Relaxed structures from a DFT study of the gas-phase ligand exchange B(CH3)3 + AlCl3 → BCl(CH3)2 + Al(CH3)Cl2

They can include metastable forms and fragments. Learned potentials proposed many of the starting structures.

A free molecule (1 B, 3 C and 9 H atoms, singlet), relaxed in ωB97X-D3(BJ):
13
pbc="F F F"
C -0.253 -0.532 1.467
H 0.724 -0.877 1.859
H -0.901 -1.425 1.482
H -0.646 0.214 2.174
B -0.005 -0.004 0.002
C -0.085 1.541 -0.301
H 0.412 2.141 0.48
H -1.152 1.831 -0.252
H 0.296 1.847 -1.288
C 0.33 -1.014 -1.162
H 1.331 -0.78 -1.57
H -0.363 -0.861 -2.008
H 0.311 -2.079 -0.884

A free molecule (1 B, 2 C, 1 Cl and 6 H atoms, singlet), relaxed in ωB97X-D3(BJ):
10
pbc="F F F"
C 0.674 -0.905 -0.827
H 0.9 -0.858 -1.902
H 1.626 -1.135 -0.311
H -0.002 -1.749 -0.622
B 0.152 0.444 -0.23
C -0.796 0.547 1.011
H -0.712 -0.321 1.683
H -1.832 0.543 0.622
H -0.677 1.478 1.584
Cl 0.667 1.955 -1.008

The products' complex (1 Al, 1 B, 3 C, 3 Cl and 9 H atoms, singlet), relaxed in ωB97X-D3(BJ):
17
pbc="F F F"
C -2.444 0.232 1.669
H -3.312 0.046 1.006
H -2.605 1.227 2.111
H -2.465 -0.537 2.454
B -1.188 0.203 0.755
C 2.606 -0.149 -0.764
H 2.784 -0.064 0.321
H 2.32 0.842 -1.149
H 3.57 -0.418 -1.227
C -0.622 1.356 -0.114
H -0.527 1.047 -1.168
H -1.236 2.266 -0.058
H 0.4 1.602 0.221
Al 1.296 -1.515 -1.171
Cl -0.319 -1.395 0.705
Cl 1.794 -3.536 -0.816
Cl -0.052 -1.207 -2.777
